Relaxed crystal structures

RhAuSn2 (P-3m1), relaxed in r2SCAN+rVV10:
{"group": "P-3m1", "cell": {"a": 4.143, "c": 5.498}, "sites": [["Rh", "1a", 0, 0, 0], ["Au", "1b", 0, 0, 0.5], ["Sn", "2d", "1/3", "2/3", 0.2231]]}

Er3NiSn2 (Pnma), relaxed in r2SCAN+rVV10:
{"group": "Pnma", "cell": {"a": 11.82, "b": 4.308, "c": 11.419}, "sites": [["Er", "4c", 0.0562, 0.25, 0.1285], ["Er", "4c", 0.2328, 0.25, 0.7946], ["Er", "4c", 0.378, 0.25, 0.0525], ["Ni", "4c", 0.1262, 0.25, 0.3658], ["Sn", "4c", 0.3093, 0.25, 0.4957], ["Sn", "4c", 0.4922, 0.25, 0.8115]]}

MgRuSn2 (Cmcm), relaxed in r2SCAN+rVV10:
{"group": "Cmcm", "cell": {"a": 3.529, "b": 10.457, "c": 8.491}, "sites": [["Mg", "4c", 0, 0.0556, 0.25], ["Ru", "4c", 0, 0.7721, 0.25], ["Sn", "8f", 0, 0.3637, 0.0372]]}

La3Co2TlSn6 (Cmmm), relaxed in r2SCAN+rVV10:
{"group": "Cmmm", "cell": {"a": 4.602, "b": 27.713, "c": 4.623}, "sites": [["La", "2a", 0, 0, 0], ["La", "4j", 0, 0.3153, 0.5], ["Co", "4i", 0, 0.128, 0], ["Tl", "2c", 0.5, 0, 0.5], ["Sn", "4i", 0, 0.2176, 0], ["Sn", "4i", 0, 0.4092, 0], ["Sn", "4j", 0, 0.0908, 0.5]]}

RuTlSn4 (Cmcm), relaxed in r2SCAN+rVV10:
{"group": "Cmcm", "cell": {"a": 4.212, "b": 17.509, "c": 7.868}, "sites": [["Tl", "4c", 0, 0.3712, 0.25], ["Ru", "4c", 0, 0.72, 0.25], ["Sn", "4a", 0, 0, 0], ["Sn", "4c", 0, 0.5686, 0.25], ["Sn", "8f", 0, 0.1877, 0.0388]]}

RhSn (P213), no spin, relaxed in r2SCAN+rVV10:
{"group": "P2_13", "cell": {"a": 5.139}, "sites": [["Rh", "4a", 0.1452, 0.1452, 0.1452], ["Sn", "4a", 0.8403, 0.8403, 0.8403]]}
